Relaxed structures from a DFT study of the gas-phase reaction Ru(C2H5)Cp(CO) + Si(OH)(NH2)3 → RuH(OSi(NH2)3)(C2H5)Cp(CO); second reactant: a molecular model of a silanol on nitride, surface modeled: silicon nitride

They can include metastable forms and fragments. Learned potentials proposed many of the starting structures.

A free molecule (8 C, 17 H, 3 N, 2 O, 1 Ru and 1 Si atoms, singlet), relaxed in ωB97X-D3(BJ):
32
pbc="F F F"
Ru -0.428 0.412 0.522
C 0.11 2.128 -0.661
H 1.197 2.232 -0.561
H -0.07 1.764 -1.681
C -0.613 3.437 -0.38
H -0.242 4.233 -1.05
H -0.457 3.789 0.653
H -1.701 3.364 -0.54
C -1.994 -0.775 -0.659
H -1.734 -1.311 -1.569
C -1.858 -1.289 0.662
H -1.533 -2.298 0.907
C -2.209 -0.238 1.576
H -2.242 -0.316 2.662
C -2.538 0.924 0.806
H -2.868 1.884 1.2
C -2.411 0.576 -0.579
H -2.576 1.242 -1.424
C 0.435 1.464 1.765
O 0.955 2.114 2.552
H 0.432 -0.511 1.461
N 0.68 -2.925 -0.951
H 1.02 -3.873 -0.863
H 0.254 -2.817 -1.862
Si 1.805 -1.666 -0.497
N 3.27 -1.525 -1.393
H 3.328 -0.826 -2.116
H 3.85 -2.325 -1.589
N 2.3 -2.214 1.062
H 3.104 -1.806 1.511
H 1.652 -2.614 1.721
O 1.083 -0.239 -0.684

The reactants' complex (8 C, 17 H, 3 N, 2 O, 1 Ru and 1 Si atoms, singlet), relaxed in ωB97X-D3(BJ):
32
pbc="F F F"
Ru -0.524 0.261 0.75
C 0.423 1.997 -0.024
H 0.608 1.872 -1.11
H 1.432 2.122 0.416
C -0.348 3.301 0.179
H -1.33 3.273 -0.319
H -0.536 3.495 1.248
H 0.195 4.176 -0.226
C -2.556 -0.388 1.284
H -2.891 -0.443 2.319
C -1.988 -1.456 0.536
H -1.87 -2.483 0.881
C -1.717 -0.95 -0.787
H -1.296 -1.519 -1.615
C -2.127 0.403 -0.842
H -2.041 1.061 -1.706
C -2.626 0.778 0.447
H -3.056 1.741 0.717
C -0.107 0.903 2.415
O 0.113 1.331 3.466
N 0.969 -3.019 -0.52
H 0.1 -3.022 -0.012
H 1.079 -3.83 -1.107
Si 1.759 -1.559 -0.893
N 3.365 -1.946 -1.276
H 3.91 -1.396 -1.919
H 3.882 -2.687 -0.834
N 1.488 -0.586 0.566
H 1.685 -1.121 1.404
H 2.097 0.227 0.581
O 1.281 -0.602 -2.135
H 0.63 0.065 -1.885
